Relaxed crystal structures

Mn4Pt4N (P4/mmm), relaxed in PBE:
{"group": "P4/mmm", "cell": {"a": 3.929, "c": 7.92}, "sites": [["N", "1a", 0, 0, 0], ["Mn", "2f", 0, 0.5, 0], ["Mn", "2e", 0, 0.5, 0.5], ["Pt", "2g", 0, 0, 0.2753], ["Pt", "2h", 0.5, 0.5, 0.2559]]}

Mn2Ni2N (I4/mmm), relaxed in PBE:
{"group": "I4/mmm", "cell": {"a": 3.832, "c": 7.312}, "sites": [["N", "2a", 0, 0, 0], ["Mn", "4c", 0, 0.5, 0], ["Ni", "4e", 0, 0, 0.2598]]}

Mn2Rh2N (I4/mmm), relaxed in PBE:
{"group": "I4/mmm", "cell": {"a": 3.9, "c": 7.817}, "sites": [["N", "2a", 0, 0, 0], ["Mn", "4c", 0, 0.5, 0], ["Rh", "4e", 0, 0, 0.2669]]}

Mn2Zn2N (I4/mmm), relaxed in PBE:
{"group": "I4/mmm", "cell": {"a": 3.825, "c": 8.192}, "sites": [["N", "2a", 0, 0, 0], ["Mn", "4c", 0, 0.5, 0], ["Zn", "4e", 0, 0, 0.27]]}

Mn6Pt2N (P4/mmm), relaxed in PBE:
{"group": "P4/mmm", "cell": {"a": 3.871, "c": 7.692}, "sites": [["Mn", "2e", 0, 0.5, 0.5], ["Mn", "2f", 0, 0.5, 0], ["Mn", "2g", 0, 0, 0.2605], ["Pt", "2h", 0.5, 0.5, 0.2576], ["N", "1a", 0, 0, 0]]}
